Relaxed structures: P63mc PbI2(0001) [4H polytype] on P41212 TeO2(100)

2 cells of PbI2(0001) on 1 of TeO2(100), with [11-20] along [010]; the film is strained by +4.5% and −4.0% in the plane and −0.2% along its normal. The learned potential PET-MAD placed the film on the substrate, for up to three pairs of terminations. DFT then relaxed up to 6 Å on each side of the interface, with the rest of the substrate held and the rest of the film rigid, and the same atoms of each slab alone.

The interface (16 I, 32 O, 8 Pb and 16 Te atoms), relaxed in r2SCAN+rVV10:
72
Lattice="4.7759 0 0 0 7.6001 0 0 0 60.48" pbc="T T F"
Te 4.676 7.51 7.119
O 3.181 6.397 7.294
O 4.06 1.507 7.856
O 1.652 4.142 8.09
O 0.884 6.99 8.678
Te 2.242 5.553 9.075
Te 2.477 2.028 9.328
O 3.623 3.411 9.912
O 3.119 0.584 10.417
O 0.723 5.252 10.51
O 1.242 2.409 10.973
Te 0.116 3.823 11.578
Te 4.643 0.014 11.739
O 3.517 6.19 12.288
O 1.731 4.289 12.838
O 4.119 1.411 12.916
O 1.155 7.111 13.414
Te 2.279 5.7 13.962
Te 2.497 1.9 14.18
O 3.62 3.311 14.728
O 0.656 5.211 15.226
O 3.044 0.489 15.304
O 1.233 2.389 15.802
Te 0.109 3.8 16.35
Te 4.667 0 16.568
O 3.543 6.189 17.115
O 1.731 4.289 17.614
O 4.119 1.411 17.691
O 1.155 7.111 18.19
Te 2.279 5.7 18.738
Te 2.497 1.9 18.956
O 3.62 3.311 19.503
O 0.656 5.211 20.002
O 3.044 0.489 20.079
O 1.256 2.399 20.624
Te 0.126 3.814 21.164
Te 4.658 0.019 21.331
O 3.559 6.203 21.946
O 4.051 1.435 22.405
O 1.665 4.387 22.487
O 1.18 7.221 22.969
Te 2.288 5.823 23.566
Te 2.549 1.77 23.827
O 3.9 3.204 24.205
O 3.124 0.404 24.862
O 0.685 5.345 24.986
O 1.601 2.671 25.595
Te 0.101 3.758 25.751
I 4.502 0.997 28.405
I 2.153 4.957 28.531
Pb 2.123 2.215 30.232
Pb 4.539 6.085 30.439
I 4.51 3.384 32.152
I 2.142 7.279 32.25
I 4.516 0.702 35.502
I 2.128 4.502 35.502
Pb 4.514 3.317 37.375
Pb 2.126 7.117 37.375
I 2.128 2.119 39.25
I 4.516 5.919 39.25
I 4.513 0.893 42.548
I 2.125 4.693 42.548
Pb 2.127 2.078 44.422
Pb 4.515 5.878 44.422
I 4.514 3.277 46.296
I 2.126 7.077 46.296
I 4.511 0.564 49.569
I 2.123 4.364 49.569
Pb 4.511 3.187 51.443
Pb 2.123 6.987 51.443
I 2.124 2.002 53.326
I 4.512 5.802 53.326

The strained slab of P63mc PbI2(0001) [4H polytype] alone (16 I and 8 Pb atoms), relaxed in r2SCAN+rVV10:
24
Lattice="4.7759 0 0 0 7.6001 0 0 0 38.4" pbc="T T F"
I 4.505 1.073 6.762
I 2.118 4.866 6.762
Pb 2.118 2.249 8.643
Pb 4.506 6.05 8.639
I 4.507 3.424 10.511
I 2.118 7.222 10.506
I 4.508 0.689 13.814
I 2.12 4.489 13.814
Pb 4.505 3.304 15.687
Pb 2.117 7.104 15.687
I 2.12 2.106 17.561
I 4.508 5.906 17.561
I 4.505 0.881 20.859
I 2.117 4.681 20.859
Pb 2.119 2.065 22.733
Pb 4.507 5.865 22.733
I 4.505 3.264 24.608
I 2.117 7.064 24.608
I 4.502 0.552 27.881
I 2.114 4.352 27.881
Pb 4.503 3.174 29.754
Pb 2.115 6.974 29.754
I 2.115 1.99 31.638
I 4.503 5.79 31.638
